Relaxed structures: P21 Te2O5(001) on Fm-3m PbS(110)

4 cells of Te2O5(001) on 4 of PbS(110), with [1-10] along [1-1-2]; the film is strained by +2.6% and −3.2% in the plane and −0.6% along its normal. The learned potential PET-MAD placed the film on the substrate, for up to three pairs of terminations. DFT then relaxed up to 6 Å on each side of the interface, with the rest of the substrate held and the rest of the film rigid, and the same atoms of each slab alone.

The interface (120 O, 44 Pb, 44 S and 48 Te atoms), relaxed in r2SCAN+rVV10:
256
Lattice="4.2033 5.9444 0 -12.6099 5.9444 0 0 0 60.48" pbc="T T F"
Pb 0.002 0.223 7.33
Pb -8.405 6.167 7.33
Pb -4.202 6.167 7.33
Pb 0.002 6.167 7.33
S -4.206 2.885 7.405
S -0.003 2.885 7.405
S -8.409 8.829 7.405
S -4.206 8.829 7.405
Pb -6.307 3.016 9.247
Pb -2.104 3.016 9.247
Pb 2.099 3.016 9.247
S -10.508 5.978 9.179
S -6.305 5.978 9.179
S -2.101 5.978 9.179
S 2.102 5.978 9.179
Pb -6.307 8.96 9.247
Pb -0.002 0.081 11.55
Pb -8.408 6.025 11.55
Pb -4.205 6.025 11.55
Pb -0.002 6.025 11.55
S -4.201 2.871 11.578
S 0.002 2.871 11.578
S -8.404 8.815 11.578
S -4.201 8.815 11.578
Pb -6.305 2.972 13.573
Pb -2.102 2.972 13.573
Pb 2.102 2.972 13.573
S -10.508 5.944 13.573
S -6.305 5.944 13.573
S -2.102 5.944 13.573
S 2.102 5.944 13.573
Pb -6.305 8.917 13.573
Pb 0 0 15.675
S -4.203 2.972 15.675
S 0 2.972 15.675
Pb -8.407 5.944 15.675
Pb -4.203 5.944 15.675
Pb 0 5.944 15.675
S -8.407 8.917 15.675
S -4.203 8.917 15.675
Pb -6.305 2.972 17.776
Pb -2.102 2.972 17.776
Pb 2.102 2.972 17.776
S -10.508 5.944 17.776
S -6.305 5.944 17.776
S -2.102 5.944 17.776
S 2.102 5.944 17.776
Pb -6.305 8.917 17.776
Pb 0 0 19.878
S -4.203 2.972 19.878
S 0 2.972 19.878
Pb -8.407 5.944 19.878
Pb -4.203 5.944 19.878
Pb 0 5.944 19.878
S -8.407 8.917 19.878
S -4.203 8.917 19.878
Pb -6.305 2.972 21.979
Pb -2.102 2.972 21.979
Pb 2.102 2.972 21.979
S -10.508 5.944 21.979
S -6.305 5.944 21.979
S -2.102 5.944 21.979
S 2.102 5.944 21.979
Pb -6.305 8.917 21.979
S -4.099 8.942 23.94
Pb -0.021 0.096 24.048
S 0.009 3.026 23.986
Pb -8.377 5.997 24.036
Pb -4.146 6.041 24.072
Pb 0.047 5.961 24.082
S -8.49 8.936 24.102
S -4.05 3.052 24.222
S 2.086 6.024 26.042
S -10.497 6.046 26.152
Pb -10.426 9.03 26.17
Pb -6.105 9.043 26.181
Pb -2.206 3.088 26.255
S -6.299 6.093 26.335
Pb -6.263 3.176 26.422
S -2.136 6.078 26.41
S -8.211 9.111 27.893
Pb -12.51 5.923 28.094
Pb -8.38 6.221 28.218
S -4.137 3.064 28.262
S -4.211 9.153 28.333
Pb -0.043 6.312 28.355
Pb -4.134 6.385 28.473
S -10.924 8.285 29.41
O -1.895 6.53 29.75
O -6.672 5.949 29.941
O -7.936 11.165 30.348
O -0.459 4.231 30.502
Te -0.269 2.344 30.753
Te -7.983 9.463 30.994
Te -6.852 4.554 31.121
Te -1.962 5.45 31.284
O -8.358 5.231 32.147
O -2.017 2.254 32.238
O -0.579 6.588 32.175
O -3.198 6.823 32.198
O -9.443 9.646 32.239
O -5.629 5.409 32.343
O 0.697 2.561 32.403
O -6.706 9.954 32.372
O -10.122 6.851 33.14
O -0.137 0.13 33.217
O -3.811 3.884 33.235
O 1.435 5.371 33.167
O -7.497 7.588 33.193
O -4.882 8.385 33.187
O -6.43 3.146 33.256
O -1.205 4.509 33.304
Te -2.273 2.967 33.907
Te 2.982 4.59 33.906
Te -8.56 6.082 33.864
Te -3.328 7.565 33.882
Te 0.912 1.572 34.025
Te -0.165 6.014 33.983
Te -6.444 9.047 34.038
Te -5.356 4.589 34.078
O -9.605 4.639 34.647
O 0.78 7.551 34.65
O 1.946 3.117 34.663
O -6.998 5.371 34.743
O -4.39 6.138 34.693
O -1.768 6.816 34.724
O -0.691 2.318 34.815
O -8.061 9.813 34.778
O -2.45 3.974 35.541
O 2.799 5.551 35.548
O -8.732 7.037 35.522
O -3.484 8.526 35.533
O -5.175 3.76 35.741
O 0.051 5.196 35.659
O -11.453 6.67 35.685
O -6.224 8.211 35.698
Te -1.084 3.999 36.899
Te -7.389 6.972 36.899
Te -2.135 8.458 36.899
Te -8.44 11.43 36.899
O -0.727 1.107 37.709
O -7.032 4.079 37.709
O -1.778 5.565 37.709
O -8.083 8.537 37.709
O -2.683 3.009 37.874
O 2.571 4.496 37.874
O -8.988 5.982 37.874
O -3.734 7.468 37.874
Te -2.553 1.296 38.648
Te -8.858 4.269 38.648
Te -3.604 5.755 38.648
Te -9.909 8.727 38.648
O 1.114 3.276 39.869
O -5.191 6.248 39.869
O 0.063 7.734 39.869
O -6.242 10.706 39.869
O -1.493 2.046 40.056
O -7.798 5.018 40.056
O -2.544 6.504 40.056
O -8.849 9.476 40.056
O -5.908 3.428 40.817
O -0.654 4.914 40.817
O -12.213 6.401 40.817
O -6.959 7.887 40.817
O -3.282 4.165 40.874
O 1.972 5.651 40.874
O -9.587 7.138 40.874
O -4.333 8.624 40.874
Te -4.342 2.62 41.515
Te 0.912 4.106 41.515
Te -10.647 5.592 41.515
Te -5.393 7.078 41.515
Te -1.152 1.129 41.699
Te -7.457 4.102 41.699
Te -2.203 5.588 41.699
Te -8.508 8.56 41.699
O -0.163 2.674 42.302
O -6.468 5.646 42.302
O -1.214 7.132 42.302
O -7.519 10.104 42.302
O -2.774 1.913 42.436
O -9.079 4.886 42.436
O -3.824 6.372 42.436
O -10.129 9.344 42.436
O -4.528 3.604 43.161
O 0.727 5.09 43.161
O -10.833 6.576 43.161
O -5.578 8.062 43.161
O -1.941 4.681 43.315
O 3.313 6.167 43.315
O -8.246 7.653 43.315
O -2.992 9.139 43.315
Te -3.108 3.427 44.48
Te 2.146 4.913 44.48
Te -9.413 6.399 44.48
Te -4.159 7.885 44.48
O -3.802 4.992 45.29
O 1.452 6.479 45.29
O -10.107 7.965 45.29
O -4.853 9.451 45.29
O -4.707 2.437 45.455
O 0.548 3.923 45.455
O -11.011 5.409 45.455
O -5.757 6.895 45.455
Te 0.677 2.21 46.229
Te -5.628 5.182 46.229
Te -0.373 6.668 46.229
Te -6.678 9.641 46.229
O -0.91 2.703 47.45
O -7.215 5.676 47.45
O -1.961 7.162 47.45
O -8.265 10.134 47.45
O 1.774 2.967 47.624
O -4.531 5.939 47.624
O 0.723 7.425 47.624
O -5.582 10.397 47.624
O -2.674 4.32 48.413
O 2.58 5.806 48.413
O -8.979 7.292 48.413
O -3.725 8.778 48.413
O -5.298 3.587 48.477
O -0.044 5.073 48.477
O -11.603 6.56 48.477
O -6.349 8.046 48.477
Te -1.092 3.519 49.135
Te -7.397 6.491 49.135
Te -2.143 7.977 49.135
Te -8.448 10.949 49.135
Te -4.223 5.029 49.284
Te 1.031 6.515 49.284
Te -10.528 8.001 49.284
Te -5.274 9.487 49.284
O -2.167 2.086 49.927
O -8.472 5.058 49.927
O -3.218 6.544 49.927
O -9.523 9.516 49.927
O 0.479 2.827 50.045
O -5.826 5.799 50.045
O -0.572 7.285 50.045
O -6.877 10.257 50.045
O -1.35 4.457 50.806
O 3.904 5.943 50.806
O -7.655 7.43 50.806
O -2.401 8.916 50.806
O -3.978 4.168 50.966
O 1.277 5.654 50.966
O -10.283 7.14 50.966
O -5.028 8.626 50.966
Te -5.224 3.216 52.168
Te 0.03 4.703 52.168
Te -11.529 6.189 52.168
Te -6.275 7.675 52.168
O 0.277 1.612 53.007
O -6.028 4.584 53.007
O -0.774 6.07 53.007
O -7.079 9.043 53.007

The strained slab of P21 Te2O5(001) alone (120 O and 48 Te atoms), relaxed in r2SCAN+rVV10:
168
Lattice="4.2033 5.9444 0 -12.6099 5.9444 0 0 0 36" pbc="T T F"
O -0.482 3.701 6.621
O -6.788 6.672 6.62
O -1.533 8.158 6.62
O -7.839 11.13 6.62
Te -0.514 2.111 7.43
Te -6.82 5.083 7.43
Te -1.565 6.569 7.43
Te -7.871 9.54 7.43
O -1.985 2.318 8.7
O -8.291 5.29 8.7
O -3.036 6.776 8.699
O -9.341 9.748 8.7
O 0.757 2.59 8.816
O -5.549 5.562 8.815
O -0.294 7.048 8.815
O -6.6 10.02 8.816
O -3.735 3.966 9.639
O 1.519 5.452 9.639
O -10.04 6.938 9.638
O -4.786 8.424 9.638
O -0.064 0.245 9.681
O -6.369 3.218 9.681
O -1.114 4.704 9.681
O -7.419 7.676 9.681
Te -2.171 3.196 10.364
Te 3.083 4.682 10.364
Te -8.477 6.169 10.364
Te -3.222 7.654 10.364
Te 1.009 1.692 10.488
Te -5.296 4.665 10.488
Te -0.042 6.151 10.488
Te -6.347 9.123 10.488
O -3.216 1.738 11.127
O 2.038 3.224 11.127
O -9.521 4.71 11.127
O -4.267 6.197 11.127
O -0.599 2.488 11.229
O -6.904 5.46 11.229
O -1.65 6.947 11.229
O -7.955 9.918 11.229
O -2.346 4.159 12.011
O 2.908 5.645 12.011
O -8.651 7.131 12.011
O -3.396 8.617 12.01
O -5.08 3.835 12.155
O 0.174 5.321 12.155
O -11.384 6.807 12.155
O -6.13 8.293 12.155
Te -0.982 4.114 13.369
Te -7.287 7.086 13.369
Te -2.033 8.572 13.369
Te -8.338 11.544 13.369
O -0.625 1.221 14.179
O -6.93 4.193 14.179
O -1.676 5.679 14.179
O -7.981 8.651 14.179
O -2.58 3.124 14.344
O 2.674 4.61 14.344
O -8.885 6.096 14.344
O -3.631 7.582 14.344
Te -2.451 1.411 15.118
Te -8.756 4.383 15.118
Te -3.501 5.869 15.118
Te -9.806 8.841 15.118
O -4.038 1.904 16.339
O 1.216 3.39 16.339
O -10.343 4.876 16.339
O -5.089 6.362 16.339
O -1.391 2.16 16.526
O -7.696 5.132 16.526
O -2.442 6.619 16.526
O -8.747 9.591 16.526
O -5.806 3.543 17.286
O -3.179 4.28 17.343
O -0.551 5.029 17.286
O 2.075 5.766 17.343
O -12.111 6.515 17.286
O -9.484 7.252 17.343
O -6.856 8.001 17.286
O -4.23 8.738 17.343
Te -4.24 2.735 17.985
Te 1.014 4.221 17.985
Te -10.545 5.707 17.985
Te -5.29 7.193 17.985
Te -1.05 1.244 18.169
Te -7.355 4.216 18.169
Te -2.101 5.702 18.169
Te -8.406 8.674 18.169
O -0.061 2.788 18.772
O -6.366 5.76 18.772
O -1.111 7.246 18.772
O -7.416 10.219 18.772
O -2.671 2.028 18.905
O -8.976 5 18.905
O -3.722 6.486 18.905
O -10.027 9.458 18.905
O -4.425 3.718 19.631
O 0.829 5.204 19.631
O -10.73 6.69 19.631
O -5.476 8.177 19.631
O -1.839 4.795 19.785
O 3.416 6.281 19.785
O -8.143 7.767 19.785
O -2.889 9.253 19.785
Te -3.006 3.542 20.95
Te 2.249 5.028 20.95
Te -9.311 6.514 20.95
Te -4.056 8 20.95
O -3.699 5.107 21.76
O 1.555 6.593 21.76
O -10.004 8.079 21.76
O -4.75 9.565 21.76
O -4.604 2.551 21.925
O 0.65 4.038 21.925
O -10.909 5.524 21.925
O -5.655 7.01 21.925
Te 0.78 2.325 22.699
Te -5.525 5.297 22.699
Te -0.271 6.783 22.699
Te -6.576 9.755 22.699
O -0.807 2.818 23.92
O -7.112 5.79 23.92
O -1.858 7.276 23.92
O -8.163 10.248 23.92
O -3.378 1.595 24.094
O 1.876 3.081 24.094
O -9.683 4.567 24.094
O -4.429 6.053 24.094
O -5.196 3.702 24.946
O -2.572 4.434 24.882
O 0.059 5.188 24.946
O 2.682 5.92 24.882
O -11.501 6.674 24.946
O -8.877 7.406 24.882
O -6.246 8.16 24.946
O -3.623 8.893 24.882
Te -0.99 3.633 25.605
Te -7.295 6.605 25.605
Te -2.04 8.091 25.605
Te -8.345 11.063 25.605
Te -4.12 5.143 25.754
Te 1.134 6.629 25.754
Te -10.425 8.116 25.754
Te -5.171 9.602 25.754
O -2.065 2.2 26.397
O -8.37 5.172 26.397
O -3.116 6.658 26.397
O -9.421 9.63 26.397
O 0.581 2.941 26.515
O -5.724 5.913 26.515
O -0.469 7.399 26.515
O -6.774 10.372 26.515
O -0.197 0.113 27.275
O -6.502 3.086 27.275
O -1.248 4.572 27.275
O -7.553 7.544 27.275
O -3.875 4.282 27.435
O 1.379 5.768 27.435
O -10.18 7.255 27.435
O -4.926 8.741 27.435
Te -5.122 3.331 28.638
Te 0.132 4.817 28.638
Te -11.427 6.303 28.638
Te -6.172 7.789 28.638
O 0.38 1.726 29.477
O -5.925 4.699 29.477
O -0.671 6.185 29.477
O -6.976 9.157 29.477
